Relaxed structures from a DFT study of Ru(C2H5)Cl(CO)3 adsorbed on Al-terminated RuAl(100)

They can include metastable forms and reference structures, such as a clean host or a free molecule. Learned potentials proposed many of the starting structures, and made any amorphous part.

A slab (Al72C5ClH5O3Ru55), relaxed in rev-vdW-DF2 with the first 72 atoms held:
141
Lattice="12.6974 0 0 0 12.6974 0 0 0 27.5" pbc="T T F"
Al 0 0 6
Al 4.233 0 6
Al 8.465 0 6
Al 2.116 2.116 6
Al 6.349 2.116 6
Al 10.581 2.116 6
Al 0 4.233 6
Al 4.233 4.233 6
Al 8.465 4.233 6
Al 2.116 6.349 6
Al 6.349 6.349 6
Al 10.581 6.349 6
Al 0 8.465 6
Al 4.233 8.465 6
Al 8.465 8.465 6
Al 2.116 10.581 6
Al 6.349 10.581 6
Al 10.581 10.581 6
Ru 2.116 0 7.496
Ru 6.349 0 7.496
Ru 10.581 0 7.496
Ru 0 2.116 7.496
Ru 4.233 2.116 7.496
Ru 8.465 2.116 7.496
Ru 2.116 4.233 7.496
Ru 6.349 4.233 7.496
Ru 10.581 4.233 7.496
Ru 0 6.349 7.496
Ru 4.233 6.349 7.496
Ru 8.465 6.349 7.496
Ru 2.116 8.465 7.496
Ru 6.349 8.465 7.496
Ru 10.581 8.465 7.496
Ru 0 10.581 7.496
Ru 4.233 10.581 7.496
Ru 8.465 10.581 7.496
Al 0 0 8.993
Al 4.233 0 8.993
Al 8.465 0 8.993
Al 2.116 2.116 8.993
Al 6.349 2.116 8.993
Al 10.581 2.116 8.993
Al 0 4.233 8.993
Al 4.233 4.233 8.993
Al 8.465 4.233 8.993
Al 2.116 6.349 8.993
Al 6.349 6.349 8.993
Al 10.581 6.349 8.993
Al 0 8.465 8.993
Al 4.233 8.465 8.993
Al 8.465 8.465 8.993
Al 2.116 10.581 8.993
Al 6.349 10.581 8.993
Al 10.581 10.581 8.993
Ru 2.116 0 10.489
Ru 6.349 0 10.489
Ru 10.581 0 10.489
Ru 0 2.116 10.489
Ru 4.233 2.116 10.489
Ru 8.465 2.116 10.489
Ru 2.116 4.233 10.489
Ru 6.349 4.233 10.489
Ru 10.581 4.233 10.489
Ru 0 6.349 10.489
Ru 4.233 6.349 10.489
Ru 8.465 6.349 10.489
Ru 2.116 8.465 10.489
Ru 6.349 8.465 10.489
Ru 10.581 8.465 10.489
Ru 0 10.581 10.489
Ru 4.233 10.581 10.489
Ru 8.465 10.581 10.489
Al 4.233 0 11.953
Al 8.467 0.008 11.953
Al 12.694 0.001 11.963
Al 2.116 2.112 11.952
Al 6.349 2.118 11.956
Al 10.581 2.121 11.967
Al 4.233 4.23 11.955
Al 8.474 4.224 11.961
Al 12.689 4.231 11.972
Al 6.348 6.348 11.952
Al 2.115 6.353 11.953
Al 10.584 6.35 11.969
Al 4.229 8.467 11.959
Al 8.469 8.465 11.959
Al 12.693 8.46 11.973
Al 2.116 10.581 11.956
Al 6.344 10.58 11.951
Al 10.588 10.579 11.966
Ru 2.118 0.003 13.523
Ru 6.347 0.003 13.526
Ru 0.001 2.138 13.533
Ru 4.232 2.115 13.534
Ru 8.465 2.116 13.533
Ru 2.099 4.225 13.507
Ru 6.348 4.231 13.537
Ru 4.237 6.348 13.518
Ru 8.467 6.343 13.493
Ru 12.692 6.333 13.52
Ru 2.098 8.466 13.536
Ru 6.356 8.465 13.536
Ru 10.586 8.467 13.536
Ru 0.001 10.569 13.534
Ru 4.235 10.582 13.531
Ru 8.465 10.588 13.491
Ru 10.58 12.687 13.541
Ru 10.607 4.249 13.568
Al 2.105 6.332 14.745
Al 0 0.005 14.767
Al 2.108 2.123 14.774
Al 6.352 2.116 14.78
Al 10.588 2.119 14.778
Al 4.208 4.237 14.765
Al 8.483 4.247 14.776
Al 6.367 6.351 14.769
Al 4.224 8.462 14.77
Al 8.477 8.465 14.796
Al 2.109 10.583 14.77
Al 6.369 10.581 14.767
Al 10.578 10.568 14.842
Al 4.231 12.695 14.777
Al 8.466 12.682 14.777
Al 10.581 6.373 14.852
Al 12.654 8.444 14.879
Al 0.017 4.25 14.992
H 0.768 7.931 16.518
Ru 10.425 8.51 16.713
Cl 0.218 4.233 17.197
C 12.677 8.337 17.218
C 8.589 8.642 17.21
H 0.635 10.433 17.364
C 10.572 10.248 17.517
C 10.332 6.836 17.664
O 7.602 8.735 17.823
H 12.626 7.463 17.881
C 0.635 9.503 17.958
O 10.585 11.242 18.12
H 1.683 9.266 18.207
O 10.177 5.914 18.347
H 0.114 9.719 18.9

A slab (Al72C5ClH5O3Ru55), relaxed in rev-vdW-DF2 with the first 72 atoms held:
141
Lattice="12.6974 0 0 0 12.6974 0 0 0 27.5" pbc="T T F"
Al 0 0 6
Al 4.233 0 6
Al 8.465 0 6
Al 2.116 2.116 6
Al 6.349 2.116 6
Al 10.581 2.116 6
Al 0 4.233 6
Al 4.233 4.233 6
Al 8.465 4.233 6
Al 2.116 6.349 6
Al 6.349 6.349 6
Al 10.581 6.349 6
Al 0 8.465 6
Al 4.233 8.465 6
Al 8.465 8.465 6
Al 2.116 10.581 6
Al 6.349 10.581 6
Al 10.581 10.581 6
Ru 2.116 0 7.496
Ru 6.349 0 7.496
Ru 10.581 0 7.496
Ru 0 2.116 7.496
Ru 4.233 2.116 7.496
Ru 8.465 2.116 7.496
Ru 2.116 4.233 7.496
Ru 6.349 4.233 7.496
Ru 10.581 4.233 7.496
Ru 0 6.349 7.496
Ru 4.233 6.349 7.496
Ru 8.465 6.349 7.496
Ru 2.116 8.465 7.496
Ru 6.349 8.465 7.496
Ru 10.581 8.465 7.496
Ru 0 10.581 7.496
Ru 4.233 10.581 7.496
Ru 8.465 10.581 7.496
Al 0 0 8.993
Al 4.233 0 8.993
Al 8.465 0 8.993
Al 2.116 2.116 8.993
Al 6.349 2.116 8.993
Al 10.581 2.116 8.993
Al 0 4.233 8.993
Al 4.233 4.233 8.993
Al 8.465 4.233 8.993
Al 2.116 6.349 8.993
Al 6.349 6.349 8.993
Al 10.581 6.349 8.993
Al 0 8.465 8.993
Al 4.233 8.465 8.993
Al 8.465 8.465 8.993
Al 2.116 10.581 8.993
Al 6.349 10.581 8.993
Al 10.581 10.581 8.993
Ru 2.116 0 10.489
Ru 6.349 0 10.489
Ru 10.581 0 10.489
Ru 0 2.116 10.489
Ru 4.233 2.116 10.489
Ru 8.465 2.116 10.489
Ru 2.116 4.233 10.489
Ru 6.349 4.233 10.489
Ru 10.581 4.233 10.489
Ru 0 6.349 10.489
Ru 4.233 6.349 10.489
Ru 8.465 6.349 10.489
Ru 2.116 8.465 10.489
Ru 6.349 8.465 10.489
Ru 10.581 8.465 10.489
Ru 0 10.581 10.489
Ru 4.233 10.581 10.489
Ru 8.465 10.581 10.489
Al 4.238 0.001 11.956
Al 8.468 0.001 11.972
Al 2.117 2.118 11.951
Al 6.351 2.116 11.956
Al 10.578 2.107 11.96
Al 0 4.239 11.955
Al 4.232 4.233 11.953
Al 8.464 4.226 11.959
Al 6.348 6.348 11.953
Al 2.114 6.352 11.958
Al 10.583 6.352 11.957
Al 0.002 8.464 11.968
Al 4.227 8.465 11.958
Al 8.465 8.469 11.962
Al 2.112 10.577 11.958
Al 6.355 10.581 11.957
Al 10.584 10.584 11.973
Al 12.69 12.695 11.96
Ru 2.121 0.005 13.524
Ru 6.368 0.002 13.53
Ru 0.002 2.119 13.523
Ru 4.233 2.118 13.527
Ru 8.463 2.094 13.546
Ru 2.116 4.233 13.528
Ru 6.346 4.232 13.527
Ru 10.58 4.23 13.521
Ru 4.231 6.348 13.526
Ru 0.001 6.361 13.544
Ru 8.459 6.351 13.528
Ru 6.351 8.462 13.531
Ru 10.585 8.483 13.518
Ru 4.233 10.582 13.524
Ru 8.488 10.594 13.529
Ru 12.681 10.571 13.527
Ru 10.562 12.677 13.546
Ru 2.102 8.464 13.551
Al 2.114 2.116 14.774
Al 6.349 2.112 14.776
Al 10.583 2.099 14.765
Al 4.232 4.233 14.777
Al 8.466 4.221 14.769
Al 12.693 4.239 14.773
Al 2.116 6.348 14.781
Al 6.348 6.349 14.778
Al 10.575 6.367 14.753
Al 4.229 8.468 14.774
Al 8.475 8.488 14.794
Al 2.098 10.588 14.763
Al 6.37 10.583 14.753
Al 4.25 12.695 14.769
Al 12.687 12.686 14.756
Al 12.681 8.47 14.885
Al 10.584 10.576 14.965
Al 8.472 12.669 14.955
H 9.084 8.477 16.744
O 12.376 8.697 16.886
C 11.514 9.507 17.164
H 7.874 9.743 17.206
Cl 8.447 12.502 17.263
C 8.743 9.164 17.563
O 12.423 0.247 17.685
Ru 10.301 10.713 17.737
C 11.59 12.135 17.738
H 7.598 7.527 18.455
C 8.362 8.272 18.739
H 9.231 7.721 19.129
H 7.948 8.865 19.568
C 10.012 10.701 19.652
O 10.033 10.562 20.798

A slab (Al72C5ClH5O3Ru55), relaxed in rev-vdW-DF2 with the first 72 atoms held:
141
Lattice="12.6974 0 0 0 12.6974 0 0 0 27.5" pbc="T T F"
Al 0 0 6
Al 4.233 0 6
Al 8.465 0 6
Al 2.116 2.116 6
Al 6.349 2.116 6
Al 10.581 2.116 6
Al 0 4.233 6
Al 4.233 4.233 6
Al 8.465 4.233 6
Al 2.116 6.349 6
Al 6.349 6.349 6
Al 10.581 6.349 6
Al 0 8.465 6
Al 4.233 8.465 6
Al 8.465 8.465 6
Al 2.116 10.581 6
Al 6.349 10.581 6
Al 10.581 10.581 6
Ru 2.116 0 7.496
Ru 6.349 0 7.496
Ru 10.581 0 7.496
Ru 0 2.116 7.496
Ru 4.233 2.116 7.496
Ru 8.465 2.116 7.496
Ru 2.116 4.233 7.496
Ru 6.349 4.233 7.496
Ru 10.581 4.233 7.496
Ru 0 6.349 7.496
Ru 4.233 6.349 7.496
Ru 8.465 6.349 7.496
Ru 2.116 8.465 7.496
Ru 6.349 8.465 7.496
Ru 10.581 8.465 7.496
Ru 0 10.581 7.496
Ru 4.233 10.581 7.496
Ru 8.465 10.581 7.496
Al 0 0 8.993
Al 4.233 0 8.993
Al 8.465 0 8.993
Al 2.116 2.116 8.993
Al 6.349 2.116 8.993
Al 10.581 2.116 8.993
Al 0 4.233 8.993
Al 4.233 4.233 8.993
Al 8.465 4.233 8.993
Al 2.116 6.349 8.993
Al 6.349 6.349 8.993
Al 10.581 6.349 8.993
Al 0 8.465 8.993
Al 4.233 8.465 8.993
Al 8.465 8.465 8.993
Al 2.116 10.581 8.993
Al 6.349 10.581 8.993
Al 10.581 10.581 8.993
Ru 2.116 0 10.489
Ru 6.349 0 10.489
Ru 10.581 0 10.489
Ru 0 2.116 10.489
Ru 4.233 2.116 10.489
Ru 8.465 2.116 10.489
Ru 2.116 4.233 10.489
Ru 6.349 4.233 10.489
Ru 10.581 4.233 10.489
Ru 0 6.349 10.489
Ru 4.233 6.349 10.489
Ru 8.465 6.349 10.489
Ru 2.116 8.465 10.489
Ru 6.349 8.465 10.489
Ru 10.581 8.465 10.489
Ru 0 10.581 10.489
Ru 4.233 10.581 10.489
Ru 8.465 10.581 10.489
Al 4.237 0.001 11.953
Al 8.46 0.001 11.953
Al 2.117 2.117 11.953
Al 6.349 2.118 11.954
Al 10.581 2.118 11.953
Al 0 4.23 11.956
Al 4.234 4.233 11.954
Al 8.464 4.233 11.954
Al 6.349 6.35 11.955
Al 2.119 6.351 11.954
Al 10.579 6.353 11.956
Al -0.001 8.478 11.976
Al 4.232 8.466 11.958
Al 8.467 8.466 11.959
Al 2.102 10.578 11.976
Al 6.348 10.581 11.963
Al 10.596 10.577 11.976
Al 0 12.681 11.971
Ru 6.349 0.003 13.534
Ru 0 2.106 13.527
Ru 4.235 2.119 13.527
Ru 8.462 2.12 13.526
Ru 2.118 4.23 13.531
Ru 6.349 4.234 13.537
Ru 10.58 4.23 13.531
Ru 4.236 6.348 13.524
Ru 8.462 6.348 13.524
Ru 0 6.351 13.512
Ru 2.108 8.479 13.525
Ru 6.348 8.466 13.539
Ru 10.591 8.481 13.532
Ru 4.215 10.584 13.528
Ru 8.481 10.584 13.526
Ru 2.118 12.688 13.496
Ru 10.579 12.688 13.497
Ru 0 10.571 13.581
Al 2.114 2.091 14.766
Al 6.349 2.115 14.78
Al 10.584 2.091 14.765
Al 0 4.235 14.77
Al 4.229 4.234 14.779
Al 8.469 4.234 14.779
Al 2.112 6.366 14.758
Al 6.349 6.352 14.781
Al 10.586 6.366 14.759
Al 4.208 8.472 14.774
Al 8.488 8.472 14.774
Al 6.348 10.586 14.769
Al 4.215 12.696 14.77
Al 8.483 12.696 14.768
Al 12.696 12.68 14.833
Al 0.002 8.444 14.896
Al 2.103 10.582 14.929
Al 10.59 10.588 14.934
Ru 0.025 11.008 16.931
C 10.65 10.99 17.04
C 2.067 11.02 17.064
Cl 0.038 8.458 17.169
C 0.048 0.086 17.407
O 9.816 11.269 17.832
O 2.949 11.389 17.76
O 0.079 1.158 17.867
C 12.479 10.873 19.124
H 11.882 9.954 19.194
H 11.835 11.702 19.444
H 1.665 9.934 19.707
H 1.642 11.696 19.926
C 1.027 10.787 19.979
H 0.731 10.652 21.035

A slab (Al72C5ClH5O3Ru55), relaxed in rev-vdW-DF2 with the first 72 atoms held:
141
Lattice="12.6974 0 0 0 12.6974 0 0 0 27.5" pbc="T T F"
Al 0 0 6
Al 4.233 0 6
Al 8.465 0 6
Al 2.116 2.116 6
Al 6.349 2.116 6
Al 10.581 2.116 6
Al 0 4.233 6
Al 4.233 4.233 6
Al 8.465 4.233 6
Al 2.116 6.349 6
Al 6.349 6.349 6
Al 10.581 6.349 6
Al 0 8.465 6
Al 4.233 8.465 6
Al 8.465 8.465 6
Al 2.116 10.581 6
Al 6.349 10.581 6
Al 10.581 10.581 6
Ru 2.116 0 7.496
Ru 6.349 0 7.496
Ru 10.581 0 7.496
Ru 0 2.116 7.496
Ru 4.233 2.116 7.496
Ru 8.465 2.116 7.496
Ru 2.116 4.233 7.496
Ru 6.349 4.233 7.496
Ru 10.581 4.233 7.496
Ru 0 6.349 7.496
Ru 4.233 6.349 7.496
Ru 8.465 6.349 7.496
Ru 2.116 8.465 7.496
Ru 6.349 8.465 7.496
Ru 10.581 8.465 7.496
Ru 0 10.581 7.496
Ru 4.233 10.581 7.496
Ru 8.465 10.581 7.496
Al 0 0 8.993
Al 4.233 0 8.993
Al 8.465 0 8.993
Al 2.116 2.116 8.993
Al 6.349 2.116 8.993
Al 10.581 2.116 8.993
Al 0 4.233 8.993
Al 4.233 4.233 8.993
Al 8.465 4.233 8.993
Al 2.116 6.349 8.993
Al 6.349 6.349 8.993
Al 10.581 6.349 8.993
Al 0 8.465 8.993
Al 4.233 8.465 8.993
Al 8.465 8.465 8.993
Al 2.116 10.581 8.993
Al 6.349 10.581 8.993
Al 10.581 10.581 8.993
Ru 2.116 0 10.489
Ru 6.349 0 10.489
Ru 10.581 0 10.489
Ru 0 2.116 10.489
Ru 4.233 2.116 10.489
Ru 8.465 2.116 10.489
Ru 2.116 4.233 10.489
Ru 6.349 4.233 10.489
Ru 10.581 4.233 10.489
Ru 0 6.349 10.489
Ru 4.233 6.349 10.489
Ru 8.465 6.349 10.489
Ru 2.116 8.465 10.489
Ru 6.349 8.465 10.489
Ru 10.581 8.465 10.489
Ru 0 10.581 10.489
Ru 4.233 10.581 10.489
Ru 8.465 10.581 10.489
Al 0.001 0 11.952
Al 4.232 0.005 11.957
Al 2.12 2.118 11.956
Al 6.347 2.123 11.96
Al 10.581 2.116 11.952
Al 0.004 4.232 11.955
Al 4.236 4.231 11.969
Al 8.462 4.238 11.969
Al 2.12 6.347 11.955
Al 6.352 6.345 11.974
Al 10.571 6.35 11.959
Al 4.236 8.465 11.96
Al 8.465 8.461 11.973
Al 12.691 8.467 11.957
Al 2.116 10.582 11.953
Al 6.349 10.575 11.957
Al 10.58 10.579 11.955
Al 8.465 12.693 11.957
Ru 2.115 0.001 13.527
Ru 0.002 2.115 13.523
Ru 4.231 2.13 13.547
Ru 8.47 2.117 13.531
Ru 2.127 4.232 13.543
Ru 6.349 4.249 13.542
Ru 10.579 4.23 13.529
Ru 4.248 6.344 13.517
Ru -0.001 6.35 13.516
Ru 8.445 6.358 13.547
Ru 6.362 8.445 13.526
Ru 2.117 8.471 13.527
Ru 10.559 8.469 13.54
Ru -0.001 10.583 13.527
Ru 4.229 10.58 13.53
Ru 8.467 10.561 13.536
Ru 6.349 12.696 13.521
Ru 10.584 12.695 13.523
Al 0 0.001 14.776
Al 4.236 0.005 14.773
Al 2.115 2.117 14.78
Al 6.354 2.132 14.761
Al 10.584 2.115 14.77
Al 0.001 4.237 14.769
Al 8.466 4.235 14.822
Al 2.132 6.355 14.753
Al 10.566 6.351 14.756
Al 4.254 8.454 14.783
Al 12.685 8.463 14.767
Al 2.116 10.582 14.777
Al 6.349 10.561 14.757
Al 10.578 10.58 14.777
Al 8.463 12.685 14.767
Al 4.239 4.248 14.871
Al 6.34 6.354 14.948
Al 8.439 8.447 14.948
H 4.289 7.869 16.769
O 4.414 4.552 16.926
O 8.507 4.369 17.05
C 5.232 5.389 17.219
Cl 8.268 8.434 17.266
C 7.822 5.253 17.438
H 5.526 9.029 17.385
C 4.944 8.127 17.64
Ru 6.504 6.569 17.734
H 3.27 9.154 18.6
C 4.019 8.373 18.826
H 3.471 7.462 19.109
C 6.598 6.827 19.669
H 4.583 8.707 19.709
O 6.552 6.754 20.818
